Relaxed structures: amorphous Sb34Ge5Se56S5

A learned potential made each cell by melting and quenching, and DFT then relaxed it at 0 K.

A cell of the glass, with its volume free (5 Ge, 5 S, 34 Sb and 56 Se atoms), relaxed in r2SCAN+rVV10:
100
Lattice="14.4914 0 0 0 14.4914 0 0 0 14.4914" pbc="T T T"
Se 0.597 9.477 0
Sb 2.859 0.846 0.372
Ge 12.011 5.527 0.417
Sb 6.512 2.378 0.526
Se 11.355 3.268 0.845
Se 4.5 6.486 0.972
Sb 7.08 6.576 0.961
Se 5.127 14.173 1.19
Sb 13.86 2.728 1.583
Sb 14.228 11.322 1.565
Se 1.991 12.731 1.885
Se 9.049 0.593 2.244
Se 13.114 0.245 2.264
Se 11.662 6.874 2.316
Se 6.782 9.501 2.446
Se 10.58 10.422 2.649
Se 2.254 1.747 2.88
Se 6.77 3.724 2.854
Sb 3.884 4.87 2.928
Se 1.511 6.187 3.199
Se 14.228 9.427 3.344
Se 3.17 9.822 3.389
Sb 8.965 8.665 3.685
Sb 8.766 12.202 3.663
Sb 0.811 14.23 3.683
Sb 10.479 4.822 3.823
Sb 7.487 1.518 4.115
Se 5.526 12.596 4.207
Ge 2.789 7.748 4.403
Sb 11.137 1.088 4.53
S 12.708 4.016 4.507
Sb 5.448 10.029 4.63
Se 4.853 6.534 4.768
Sb 12.948 11.087 4.88
Sb 13.118 6.547 5.103
Se 10.201 13.354 5.489
Se 8.646 10.318 5.649
Se 9.206 2.715 5.667
S 10.717 6.497 5.691
Sb 3.048 2.774 5.915
Se 0.648 11.8 6.214
Se 2.591 0.33 6.513
Se 5.575 2.825 6.463
Se 12.763 0.562 6.62
Sb 5.147 13.863 6.577
Se 2.246 8.03 6.715
Se 12.713 9.176 6.67
Se 7.697 5.865 7.133
Ge 0.544 9.658 7.16
Se 3.894 11.68 7.267
Sb 13.556 2.826 7.556
Se 13.99 6.146 7.608
Sb 5.22 5.198 7.729
S 7.622 12.584 7.839
Se 2.23 4.067 8.094
Sb 6.568 10.391 8.237
Se 11.297 3.58 8.734
Se 8.694 1.181 9.025
Sb 11.832 6.108 8.977
Ge 7.621 7.233 9.062
Se 8.815 9.256 9.123
Se 4.905 0.152 9.436
Se 0.774 9.805 9.51
Se 5.317 7.594 9.577
Se 14.459 1.573 9.708
Sb 3.54 12.42 9.764
Sb 12.218 0.223 10.001
Sb 1.396 7.274 10.033
Se 5.587 3.739 10.08
Sb 7.339 13.727 10.077
Sb 3.109 2.749 10.182
Se 5.52 10.976 10.665
Se 8.321 5.936 10.896
S 13.666 12.923 10.924
Se 13.502 6.46 11.071
Se 9.871 12.469 11.215
Sb 9.145 2.37 11.319
Se 12.244 9.451 11.506
Se 2.212 4.635 11.786
Sb 5.886 5.983 11.816
Ge 12.077 11.743 11.912
Se 11.439 1.336 12.258
Sb 14.234 3.906 12.258
Se 2.575 7.937 12.27
S 7.61 0.869 12.541
Se 3.014 14.198 12.528
Sb 8.507 9.92 12.622
Sb 2.143 10.491 12.686
Se 10.647 6.403 13.203
Sb 5.294 12.954 13.337
Se 6.578 8.271 13.516
Sb 9.559 13.697 13.605
Se 7.508 4.539 13.762
Sb 11.09 8.989 13.843
Se 0.331 1.609 13.851
Se 11.807 12.096 14.208
Se 4.106 10.842 14.33
Se 4.041 3.12 14.405
Se 14.371 5.445 14.428
Se 7.888 11.758 14.431

A cell of the glass, with its volume free (5 Ge, 5 S, 34 Sb and 56 Se atoms), relaxed in r2SCAN+rVV10:
100
Lattice="14.5522 0 0 0 14.5522 0 0 0 14.5522" pbc="T T T"
Se 2.636 12.081 0.338
Se 7.708 7.063 0.55
Se 10.776 4.877 0.675
Sb 7.405 9.659 0.74
Se 0.649 0.3 0.772
Ge 5.731 2.317 0.788
Se 4.87 4.526 0.772
Sb 0.501 3.127 1.022
Ge 10.005 7.086 1.027
Se 6.768 12.865 1.023
Sb 3.105 9.549 1.348
Sb 4.431 13.576 1.736
Se 14.356 6.031 1.804
Se 10.024 1.318 2.013
Sb 8.705 3.553 2.251
Se 9.877 11.83 2.253
Se 13.883 11.738 2.538
Se 3.529 7.001 2.746
Sb 13.453 14.513 2.72
Se 6.302 2.002 3.055
S 6.745 9.688 3.096
Se 13.893 2.765 3.281
Sb 4.835 4.551 3.341
Sb 12.097 5.339 3.271
Se 10.636 7.575 3.261
Sb 7.605 11.986 3.547
S 6.887 5.905 3.708
Sb 1.357 6.243 3.884
Sb 11.419 10.87 4.13
Se 3.078 11.573 4.132
Se 0.402 8.65 4.379
Se 0.841 14.525 4.443
Sb 10.771 1.469 4.495
Se 9.621 3.843 4.689
Sb 0.557 11.932 4.836
S 12.112 12.958 5.303
Se 8.785 0.252 5.626
Se 5.359 14.498 5.709
Ge 6.619 5.816 5.92
Se 12.832 5.806 5.913
Sb 3.477 9.676 5.859
Se 9.263 10.807 5.852
Se 2.677 3.103 6.082
Ge 14.022 7.763 6.383
Se 5.924 10.565 6.422
Se 4.39 6.429 6.486
Sb 14.547 2.811 6.72
Se 6.617 3.559 6.681
Se 8.239 7.369 6.735
Sb 3.115 0.585 6.839
Sb 10.186 13.003 6.907
Se 13.029 9.516 7.645
Sb 5.183 12.704 7.654
Se 2.36 10.995 7.801
Se 1.216 7.112 7.862
Sb 4.479 4.204 7.995
Se 0.082 0.558 8.056
Se 11.161 1.637 8.28
Se 7.463 13.266 8.735
Se 9.807 4.564 8.81
Se 14.268 4.113 8.943
Ge 8.467 6.52 8.949
Se 4.227 1.387 9.049
Sb 0.738 9.338 9.133
Sb 5.362 8.274 9.215
Sb 11.926 6.853 9.65
Sb 8.403 10.998 9.805
Sb 13.25 1.855 9.882
S 6.466 6.12 9.879
Se 7.549 2.259 10.001
Sb 9.881 0.323 10.173
Sb 2.286 14.018 10.269
Se 9.655 7.98 10.383
Se 12.159 13.364 10.353
Se 3.199 7.636 10.532
Sb 2.517 3.627 10.759
Se 6.375 9.91 10.997
Sb 9.15 3.879 11.342
Se 13.249 8.523 11.261
Se 4.436 13.077 11.405
Se 11.983 5.107 11.591
Se 0.764 12.176 11.622
Se 1.626 1.452 11.889
Sb 5.908 1.52 11.909
S 10.578 1.937 11.928
Se 4.804 3.884 12.045
Se 8.894 12.185 12.101
Sb 3.021 11.134 12.388
Sb 11.497 11.858 12.356
Se 1.251 5.163 12.545
Sb 3.246 6.758 13.066
Sb 13.523 0.404 13.253
Sb 12.969 6.869 13.277
Se 7.601 2.005 13.889
Se 12.97 2.835 14.035
Se 11.051 8.492 13.978
Se 1.565 8.576 13.958
Se 5.059 9.207 14.211
Se 11.545 13.602 14.308
Se 3.998 0.918 14.547

A cell of the glass, with its volume free (5 Ge, 5 S, 34 Sb and 56 Se atoms), relaxed in r2SCAN+rVV10:
100
Lattice="14.4552 0 0 0 14.4552 0 0 0 14.4552" pbc="T T T"
Ge 8.359 7.687 0.008
Sb 11.923 1.218 0.481
Sb 3.035 3.152 0.627
Sb 0.149 12.187 0.632
Sb 6.436 12.384 0.665
Se 10.397 6.805 0.836
Se 0.442 3.127 1.044
Se 11.53 3.701 1.153
Se 8.953 12.06 1.222
Se 0.665 9.739 1.264
Sb 14.184 5.626 1.362
S 6.155 0.136 1.694
Se 7.123 8.782 1.736
Se 12.197 12.239 1.79
Se 3.101 12.586 1.759
Se 2.077 6.572 2.111
Se 5.553 5.032 2.162
Sb 3.016 10.05 2.39
Se 8.225 2.741 2.744
Se 3.541 2.162 3.008
Ge 6.472 6.938 3.098
Se 0.498 0.216 3.441
Se 10.815 0.649 3.388
Sb 4.719 13.728 3.505
Sb 10.597 3.263 3.597
Se 13.052 5.603 3.688
Se 6.119 11.408 3.698
Sb 8.607 12.292 3.769
Sb 12.424 10.835 3.954
Sb 1.136 2.627 4.195
Sb 3.422 5.519 4.189
Se 9.962 10.075 4.22
Ge 12.859 0.26 4.54
Se 8.281 6.203 4.481
Sb 0.019 7.662 4.519
Se 4.768 7.762 4.56
Se 1.847 10.431 4.665
Sb 7.023 3.866 4.76
Se 6.562 0.418 5.783
Se 12.573 12.731 5.789
Se 13.003 2.18 5.93
Se 1.591 6.304 6.065
Sb 3.908 10.709 6.235
Se 2.344 1.987 6.539
S 8.864 3.493 6.49
Se 12.769 8.196 6.459
Se 2.97 13.128 6.576
Sb 8.719 1.146 7.142
Se 7.267 9.788 7.139
Se 4.91 4.712 7.184
Sb 9.074 7.895 7.227
Sb 13.122 5.814 7.462
Sb 4.79 0.172 7.744
S 9.579 12.326 7.757
Sb 14.274 0.892 7.941
Se 2.567 9.183 7.87
Sb 2.492 4.035 8.337
Sb 5.17 7.078 8.321
Se 11.668 0.83 8.977
Se 7.724 6.457 8.976
Se 11.08 5.438 9.081
Se 5.596 12.484 9.138
Se 14.334 3.121 9.191
Se 10.446 9.209 9.163
Se 13.245 11.808 9.204
Ge 11.167 12.975 9.193
Se 0.22 6.754 9.319
Sb 8.223 10.951 9.304
Se 7.502 1.165 9.52
Sb 3.027 10.591 10.003
Se 3.672 2.415 10.098
Se 4.134 5.912 10.443
Sb 6.961 3.574 10.466
Se 5.356 9.379 10.461
Se 1.439 14.068 10.511
Sb 10.05 7.178 10.818
Sb 13.616 5.492 11.271
S 1.6 9 11.287
Se 10.363 12.688 11.402
Sb 13.48 13.249 11.386
Se 9.404 3.992 11.528
Sb 5.043 13.662 11.564
Sb 10.161 1.059 11.693
Sb 1.603 1.95 11.661
Ge 2.859 7.314 11.918
Se 12.507 7.948 11.868
Se 12.528 1.947 12.473
Se 7.265 13.154 12.706
Se 6.206 2.746 12.835
Se 1.374 5.611 12.754
Se 13.939 11.125 12.812
Se 3.657 11.779 12.783
Sb 5.462 9.866 12.995
Se 9.222 9.481 13.084
S 7.168 6.297 13.256
Se 2.907 0.907 13.738
Sb 8.229 4.03 13.894
Se 3.986 7.951 13.916
Se 9.444 0.913 14.244
Sb 11.532 8.89 14.179

A cell of the glass, with its volume free (5 Ge, 5 S, 34 Sb and 56 Se atoms), relaxed in r2SCAN+rVV10:
100
Lattice="14.4314 0 0 0 14.4314 0 0 0 14.4314" pbc="T T T"
Sb 0.496 4.118 0.051
Se 1.277 1.64 0.416
Sb 4.816 2.106 0.423
Se 6.416 4.198 0.432
Se 7.578 10.456 0.601
Se 10.029 13.915 0.679
Se 1.11 11.799 0.846
Sb 4.895 9.131 1.117
S 6.29 0.258 1.182
Sb 3.519 12.78 1.226
Se 2.553 7.688 1.274
Se 10.805 8.726 1.364
Se 7.441 6.789 2.028
Se 12.162 3.567 2.111
Ge 8.426 8.927 2.128
Sb 9.558 4.623 2.224
Se 13.578 6.822 2.652
Ge 1.082 1.344 2.791
Se 4.38 11.041 2.959
Se 12.799 10.657 3.316
Se 13.646 14.405 3.329
Sb 11.092 0.968 3.44
Se 8.465 2.524 3.433
Se 3.022 0.235 3.501
Se 1.128 3.655 3.452
Sb 0.769 11.647 3.495
Sb 8.27 12.357 3.51
Se 5.058 4.101 3.679
Sb 5.089 6.717 3.939
Se 1.683 9.244 4.059
Sb 12.772 4.911 4.248
Se 8.642 9.876 4.294
Se 10.235 5.904 4.374
Sb 13.692 8.555 4.584
Se 10.284 13.264 4.874
Sb 6.166 0.749 5.086
Se 2.516 6.312 5.164
Sb 2.99 3.72 5.289
Se 6.455 12.63 5.439
Se 11.577 2.286 5.732
Sb 9.229 3.407 5.849
Se 6.524 6.384 6.063
Se 0.944 0.981 6.364
Se 4.185 9.33 6.498
S 8.186 1.111 6.599
Se 0.447 11.482 6.606
Sb 2.362 13.244 6.792
Sb 6.67 8.813 7.116
Se 11.575 10.366 7.145
Se 4.733 1.252 7.216
Se 0.37 4.233 7.573
Sb 3.393 7.111 7.556
Sb 12.752 12.694 7.553
Sb 11.595 5.572 7.899
Sb 8.746 11.83 7.981
Se 0.997 7.875 8.259
Ge 0.815 2.046 8.482
Se 9.39 6.863 8.589
Sb 6.892 1.432 8.755
Se 10.429 3.388 8.821
Se 6.575 4.053 8.765
Se 6.227 11.774 8.796
Se 9.746 14.052 8.989
Se 1.843 13.248 9.301
Se 6.24 7.782 9.463
Ge 8.677 4.821 9.611
Se 13.336 1.293 9.651
Sb 0.69 5.751 9.731
Sb 11.844 9.773 9.702
Se 2.73 2.465 9.865
Se 12.612 6.265 10.138
Se 13.07 12.016 10.066
Se 3.521 10.198 10.165
Se 9.322 10.521 10.191
Sb 3.88 0.076 10.264
Sb 6.016 10.047 10.807
Sb 10.108 13.275 11.473
Se 10.315 1.481 11.799
Sb 0.268 1.234 11.914
Se 8.58 4.744 11.968
Se 5.509 1.891 12.318
Sb 5.934 4.639 12.347
Se 1.292 8.169 12.257
Sb 2.286 11.133 12.252
Se 7.585 13.189 12.27
Se 9.511 8.14 12.358
S 13.587 3.402 12.535
Se 2.943 13.767 12.546
Se 5.213 7.498 12.917
Se 2.696 4.639 13.041
S 12.716 10.274 12.963
Se 13.207 13.873 13.124
S 12.918 6.585 13.461
Ge 3.002 6.959 13.515
Sb 10.261 10.3 13.638
Se 4.494 10.994 13.687
Sb 8.002 0.789 13.84
Sb 11.661 1.259 14.02
Sb 10.575 6.61 14.125
Sb 14.067 8.664 14.279

A cell of the glass, with its volume free (5 Ge, 5 S, 34 Sb and 56 Se atoms), relaxed in r2SCAN+rVV10:
100
Lattice="14.5366 0 0 0 14.5366 0 0 0 14.5366" pbc="T T T"
Se 9.589 5.807 0.002
Se 12.804 13.53 0.179
Se 6.045 8.147 0.421
Se 13.737 8.484 0.473
Sb 3.226 2.175 0.628
Se 5.665 4.222 0.729
S 2.023 14.426 0.735
Sb 11.973 5.543 0.985
Se 8.477 13.068 1.685
Ge 0.038 14.082 1.692
Sb 12.517 11.401 1.78
Sb 10.409 0.333 1.95
Sb 6.824 0.574 1.99
Sb 4.123 12.218 2.21
Se 11.62 3.431 2.496
Se 0.382 11.922 2.593
Se 11.151 7.296 2.786
Sb 4.452 4.848 2.929
Sb 9.077 3.693 2.97
S 6.173 10.797 3.008
Se 2.744 2.894 3.08
Se 0.446 6.169 3.168
Se 7.3 6.91 3.181
Se 13.958 1.029 3.43
Sb 5.262 8.471 3.517
Sb 1.541 8.633 3.56
Se 5.026 14.101 3.703
Se 11.474 12.629 3.884
Se 9.08 1.317 4.047
Ge 13.107 7.244 4.105
Sb 9.511 10.866 4.054
Se 13.746 9.54 4.388
Se 2.924 11.296 4.363
Se 5.983 3.616 4.642
Se 9.549 4.835 5.272
Sb 14.488 13.942 5.433
Sb 5.493 11.499 5.48
Se 8.199 12.541 5.521
Sb 7.196 5.789 5.557
Se 2.315 0.381 6.012
S 12.458 6.312 6.009
Se 2.091 7.956 6.043
Se 5.917 8.948 5.97
Se 10.323 9.501 6.145
Se 0.906 3.952 6.389
Sb 3.408 4.94 6.636
Sb 1.508 10.323 7.057
Se 13.378 0.942 7.237
S 7.738 1.287 7.474
Se 10.915 13.104 7.628
Sb 14.22 5.986 7.69
Sb 9.155 11.203 7.73
Sb 9.769 2.664 7.794
Sb 1.262 1.671 7.99
S 4.121 3.006 8.013
Se 5.137 14.012 8.038
Se 3.801 10.377 8.324
Sb 9.55 6.696 8.638
Se 12.113 4.845 8.731
Se 8.157 4.505 8.759
Se 3.42 6.434 8.761
Se 14.424 9.459 8.903
Se 7.392 8.127 9.031
Ge 3.79 12.558 9.327
Sb 7.478 14.202 9.3
Se 1.52 13.33 9.469
Sb 12.315 12.425 9.718
Se 11.044 10.102 9.934
Sb 3.789 4.251 10.133
Se 10.433 1.74 10.177
Sb 12.776 2.822 10.292
Se 1.167 4.204 10.475
Sb 1.402 10.005 10.987
Se 6.954 1.29 11.243
Se 10.205 6.839 11.168
Sb 7.484 8.062 11.607
Se 4.777 8.572 11.565
Se 7.569 11.134 11.563
Se 4.488 12.534 11.552
Se 0.996 7.517 11.709
Se 10.745 13.291 11.687
Ge 9.857 11.101 11.824
Se 3.313 1.387 11.896
Se 6.682 5.455 11.983
Sb 1.929 13.697 12.101
Se 14.187 0.827 12.154
Ge 1.258 2.548 12.211
Sb 9.805 4.444 12.31
Se 14.009 11.203 12.286
Se 12.368 3.994 12.62
Sb 12.7 8.956 12.632
Sb 7.866 14.266 13.158
Sb 5.034 10.192 13.547
Sb 4.853 6.247 13.608
Se 10.567 9.974 13.794
Sb 1.56 7.706 14.23
Se 1.265 3.686 14.285
Se 2.486 10.148 14.28
Se 5.518 14.201 14.402
Se 9.027 1.722 14.507

A cell of the glass, with its volume free (5 Ge, 5 S, 34 Sb and 56 Se atoms), relaxed in r2SCAN+rVV10:
100
Lattice="14.3997 0 0 0 14.3997 0 0 0 14.3997" pbc="T T T"
Sb 3.108 11.374 0.158
Se 11.354 13.595 0.177
Se 4.753 9.298 0.273
Ge 10.835 4.998 0.362
Se 9.208 6.71 0.425
Sb 8.744 13.645 0.36
Se 9.579 2.969 0.48
Se 5.13 12.955 0.779
Se 2.58 2.139 0.913
Se 6.448 1.995 1.028
Sb 12.474 0.864 1.877
S 12.363 4.625 1.885
Sb 3.706 7.428 1.917
Se 11.811 9.872 1.867
Se 6.118 6.431 2.144
Sb 4.509 3.455 2.247
Se 0.386 7.261 2.28
Se 14.135 13.255 2.392
Se 8.705 12.337 2.599
Se 2.594 11.141 2.704
Sb 10.25 7.354 2.832
Sb 1.985 0.11 3.03
Sb 5.247 10.969 2.996
Sb 13.897 9.476 3.447
Se 8.476 9.076 3.616
S 0.512 1.984 3.841
Se 9.006 5.142 3.761
Sb 8.434 0.053 4.073
Se 10.927 1.054 4.051
Se 2.827 5.182 4.087
Se 4.669 1.84 4.277
Sb 6.814 7.269 4.511
Sb 0.392 6.221 4.69
Se 4.769 9.009 4.736
S 5.397 12.774 4.679
Se 12.275 8.015 4.94
Sb 13.807 0.356 5.421
Se 1.436 8.366 5.737
Se 2.019 14.075 5.804
Sb 3.366 3.399 5.962
Sb 10.192 4.614 6.011
Se 13.587 11.528 6.143
Se 8.734 13.048 6.249
Sb 6.68 11.407 6.251
Se 8.492 2.656 6.398
S 5.319 4.884 6.482
Sb 1.689 11.659 6.824
Se 13.63 2.313 7.109
Sb 13.303 8.992 7.186
Se 8.847 6.471 7.272
Se 1.522 5.64 7.758
Se 5.425 1.432 7.888
Se 10.784 9.732 7.962
Sb 6.763 3.632 8.084
Sb 3.751 7.092 8.062
Se 4.959 12.207 8.079
Se 11.431 13.574 8.161
Se 12.598 6.457 8.299
Se 6.583 8.707 8.567
Ge 10.529 7.486 8.691
Se 1.345 13.267 8.879
Sb 9.135 0.006 9.196
Sb 12.811 1.112 9.3
Se 10.865 2.902 9.3
Ge 4.987 10.242 9.404
Se 2.839 9.223 9.456
Sb 0.167 4.453 9.618
Se 1.577 2.165 9.728
S 8.423 11.999 9.69
Se 13.989 10.003 9.919
Sb 4.293 0.759 10.224
Se 4.4 5.677 10.178
Sb 7.29 6.639 10.27
Sb 11.792 11.383 10.542
Se 9.754 7.499 10.898
Sb 1.257 11.838 11.053
Se 8.151 3.706 11.531
Se 10.139 0.065 11.648
Se 5.256 10.927 11.644
Ge 7.226 12.296 11.554
Se 6.59 0.199 11.707
Se 4.65 2.828 11.811
Se 1.184 5.364 11.801
Sb 10.554 2.641 11.888
Ge 13.516 8.181 11.901
Se 13.486 13.006 11.863
Sb 1.784 2.508 12.301
Sb 4.063 7.396 12.324
Se 2.318 14.217 12.517
Se 6.655 7.419 12.639
Se 11.529 9.673 12.736
Se 12.114 5.593 12.833
Se 13.679 2.197 13.301
Se 8.435 11.449 13.43
Se 0.666 9.081 13.622
Sb 4.531 0.804 13.839
Sb 7.454 4.221 14.02
Sb 14.064 4.64 14.273
Se 3.485 5.701 14.268
Sb 13.237 10.92 14.302
